Relaxed structures: Fm-3m Au(100) on Fm-3m CaO(100)

5 cells of Au(100) on 4 of CaO(100), with [031] along [011]; the film is strained by +4.3% and +4.3% in the plane and −7.8% along its normal. The learned potential PET-MAD placed the film on the substrate, for up to three pairs of terminations. DFT then relaxed up to 6 Å on each side of the interface, with the rest of the substrate held and the rest of the film rigid, and the same atoms of each slab alone.

The interface (Au30Ca32O32), relaxed in r2SCAN+rVV10:
94
Lattice="6.7783 0 0 0 6.7783 0 0 0 43.2" pbc="T T F"
Ca 1.696 1.692 7.114
Ca 5.085 1.692 7.114
O -0.001 3.386 7.144
O 3.389 3.386 7.144
Ca 1.696 5.081 7.114
Ca 5.085 5.081 7.114
O -0.001 6.775 7.144
O 3.389 6.775 7.144
O 1.694 1.694 9.489
O 5.083 1.694 9.489
Ca 0.001 3.388 9.479
Ca 3.39 3.388 9.479
O 1.694 5.084 9.489
O 5.083 5.084 9.489
Ca 0.001 6.777 9.479
Ca 3.39 6.777 9.479
O 0 0 11.871
O 3.389 0 11.871
Ca 1.695 1.695 11.871
Ca 5.084 1.695 11.871
O 0 3.389 11.871
O 3.389 3.389 11.871
Ca 1.695 5.084 11.871
Ca 5.084 5.084 11.871
Ca 0 0 14.268
Ca 3.389 0 14.268
O 1.695 1.695 14.268
O 5.084 1.695 14.268
Ca 0 3.389 14.268
Ca 3.389 3.389 14.268
O 1.695 5.084 14.268
O 5.084 5.084 14.268
O 0 0 16.664
O 3.389 0 16.664
Ca 1.695 1.695 16.664
Ca 5.084 1.695 16.664
O 0 3.389 16.664
O 3.389 3.389 16.664
Ca 1.695 5.084 16.664
Ca 5.084 5.084 16.664
Ca 0 0 19.061
Ca 3.389 0 19.061
O 1.695 1.695 19.061
O 5.084 1.695 19.061
Ca 0 3.389 19.061
Ca 3.389 3.389 19.061
O 1.695 5.084 19.061
O 5.084 5.084 19.061
Ca 5.081 1.689 21.447
Ca 1.69 5.07 21.448
Ca 5.079 5.069 21.43
O 0.011 0 21.459
O 3.374 0.003 21.461
Ca 1.692 1.691 21.451
O 0.004 3.366 21.462
O 3.373 3.372 21.467
O 5.073 5.063 23.704
O 5.085 1.666 23.755
O 1.669 5.06 23.762
Ca 6.768 6.708 23.827
Ca 3.435 6.762 23.832
O 1.702 1.696 23.909
Ca 3.382 3.425 23.871
Ca 6.718 3.371 23.86
Au 1.662 1.606 26.189
Au 5.689 0.714 26.575
Au 0.54 4.826 26.568
Au 4.719 3.439 26.667
Au 3.216 5.912 26.696
Au 1.128 0.032 28.447
Au 3.707 1.355 28.376
Au 6.742 2.658 28.373
Au 2.5 3.877 28.391
Au 5.311 5.446 28.494
Au 5.854 0.699 30.323
Au 4.596 3.346 30.285
Au 0.523 4.721 30.328
Au 3.196 6.022 30.299
Au 1.843 1.985 30.392
Au 3.878 1.32 32.215
Au 6.59 2.676 32.215
Au 2.523 4.032 32.215
Au 5.234 5.387 32.215
Au 1.167 6.743 32.215
Au 5.912 0.64 34.138
Au 1.845 1.996 34.138
Au 4.556 3.352 34.138
Au 0.489 4.707 34.138
Au 3.2 6.063 34.138
Au 3.879 1.32 36.013
Au 6.59 2.675 36.013
Au 2.523 4.031 36.013
Au 5.235 5.387 36.013
Au 1.168 6.742 36.013

The strained slab of Fm-3m Au(100) alone (Au30), relaxed in r2SCAN+rVV10:
30
Lattice="6.7783 0 0 0 6.7783 0 0 0 23.04" pbc="T T F"
Au 5.89 0.589 6.82
Au 1.823 1.945 6.82
Au 4.534 3.3 6.82
Au 0.467 4.656 6.82
Au 3.179 6.012 6.82
Au 3.856 1.267 8.677
Au 6.567 2.622 8.677
Au 2.5 3.978 8.677
Au 5.212 5.334 8.677
Au 1.145 6.689 8.677
Au 5.889 0.589 10.581
Au 1.822 1.945 10.581
Au 4.534 3.3 10.581
Au 0.467 4.656 10.581
Au 3.178 6.011 10.581
Au 3.856 1.266 12.477
Au 6.567 2.622 12.477
Au 2.5 3.978 12.477
Au 5.211 5.333 12.477
Au 1.144 6.689 12.477
Au 5.889 0.587 14.401
Au 1.822 1.942 14.401
Au 4.533 3.298 14.401
Au 0.466 4.654 14.401
Au 3.178 6.009 14.401
Au 3.856 1.266 16.276
Au 6.568 2.622 16.276
Au 2.501 3.977 16.276
Au 5.212 5.333 16.276
Au 1.145 6.689 16.276
